Relaxed surfaces of Ni2Mn3O8 (C2/m)

Miller indices refer to the conventional cell with roughly a = 9.6 Å, b = 5.8 Å, c = 5.0 Å, beta = 97.8°. A slab's termination, or an adsorbate's site, needn't be the most stable one. Unless it was free, the lattice is the bulk crystal's, which may come from another functional.

A (110) slab (9 Mn, 6 Ni and 24 O atoms, net moment 15 μB), relaxed in r2SCAN+rVV10+U:
39
Lattice="4.8601 0 0 0.5054 5.4365 0 0 0 27.7485" pbc="T T F"
O 3.083 2.247 7.112
O 4.474 5.149 7.382
Ni 4.605 3.16 7.719
Mn 2.529 0.823 7.862
O 0.827 1.619 8.435
O 2.104 4.604 8.537
Mn 0.53 5.428 8.997
O 3.272 0.847 9.545
O 4.509 3.834 9.606
Mn 2.923 4.676 10.281
Ni 0.555 2.286 10.423
O 0.86 0.262 10.703
O 2.249 3.092 10.926
O 3.614 4.824 11.991
O 4.51 2.225 12.195
Ni 4.815 0.181 12.468
Mn 2.937 3.233 12.637
O 1.361 4.079 13.333
O 2.094 1.642 13.365
Mn 0.505 2.47 13.874
O 4.51 0.862 14.416
O 3.777 3.299 14.383
Mn 2.934 1.707 15.111
Ni 1.056 4.759 15.28
O 1.361 2.716 15.554
O 2.257 0.116 15.757
O 3.622 1.849 16.823
O 5.011 4.678 17.045
Ni 0.456 2.655 17.326
Mn 2.948 0.265 17.467
O 1.362 1.107 18.142
O 2.599 4.093 18.203
Mn 0.987 4.95 18.752
O 3.767 0.337 19.212
O 5.044 3.322 19.314
Mn 3.342 4.117 19.887
Ni 1.266 1.781 20.029
O 1.902 5.228 20.367
O 2.788 2.694 20.637

A (110) slab (15 Mn, 10 Ni and 40 O atoms, net moment 25 μB), relaxed in r2SCAN+rVV10+U with the first 25 atoms held:
65
Lattice="4.8601 0 0 0.5054 5.4365 0 0 0 37.4341" pbc="T T F"
O 4.51 0.863 14.417
O 3.777 3.3 14.382
Mn 2.935 1.71 15.116
Ni 1.059 4.761 15.277
O 1.361 2.717 15.553
O 2.253 0.122 15.766
O 3.618 1.853 16.826
O 5.015 4.694 17.039
Ni 0.457 2.651 17.314
Mn 2.935 0.265 17.476
O 1.361 1.112 18.174
O 2.599 4.111 18.209
Mn 1.011 4.941 18.717
O 3.777 0.334 19.225
O 5.015 3.334 19.26
Mn 3.441 4.181 19.958
Ni 1.059 1.795 20.12
O 1.867 5.188 20.396
O 2.758 2.593 20.609
O 4.124 4.323 21.668
O 5.015 1.728 21.881
Ni 0.963 5.121 22.157
Mn 3.441 2.735 22.318
O 1.867 3.582 23.017
O 2.599 1.145 23.052
O 3.079 2.248 7.111
O 4.472 5.149 7.38
Ni 4.602 3.16 7.718
Mn 2.526 0.823 7.86
O 0.824 1.619 8.434
O 2.101 4.604 8.536
Mn 0.528 5.427 8.996
O 3.27 0.847 9.544
O 4.507 3.834 9.605
Mn 2.922 4.675 10.28
Ni 0.554 2.285 10.422
O 0.858 0.262 10.702
O 2.247 3.092 10.926
O 3.613 4.824 11.99
O 4.51 2.225 12.194
Ni 4.813 0.182 12.468
Mn 2.936 3.233 12.637
O 1.361 4.079 13.332
O 2.094 1.642 13.366
Mn 0.505 2.47 13.873
Mn 1.011 1.975 23.561
O 0.156 0.366 24.102
O 4.282 2.803 24.068
Mn 3.44 1.212 24.797
Ni 1.563 4.264 24.966
O 1.867 2.22 25.24
O 3.269 5.058 25.444
O 4.129 1.353 26.508
O 0.658 4.184 26.732
Ni 0.963 2.16 27.012
Mn 3.96 5.207 27.154
O 1.869 0.612 27.829
O 3.107 3.598 27.89
Mn 1.494 4.454 28.438
O 4.781 5.278 28.898
O 0.692 2.827 29
Mn 3.85 3.622 29.574
Ni 1.775 1.285 29.716
O 2.41 4.733 30.054
O 3.298 2.197 30.323
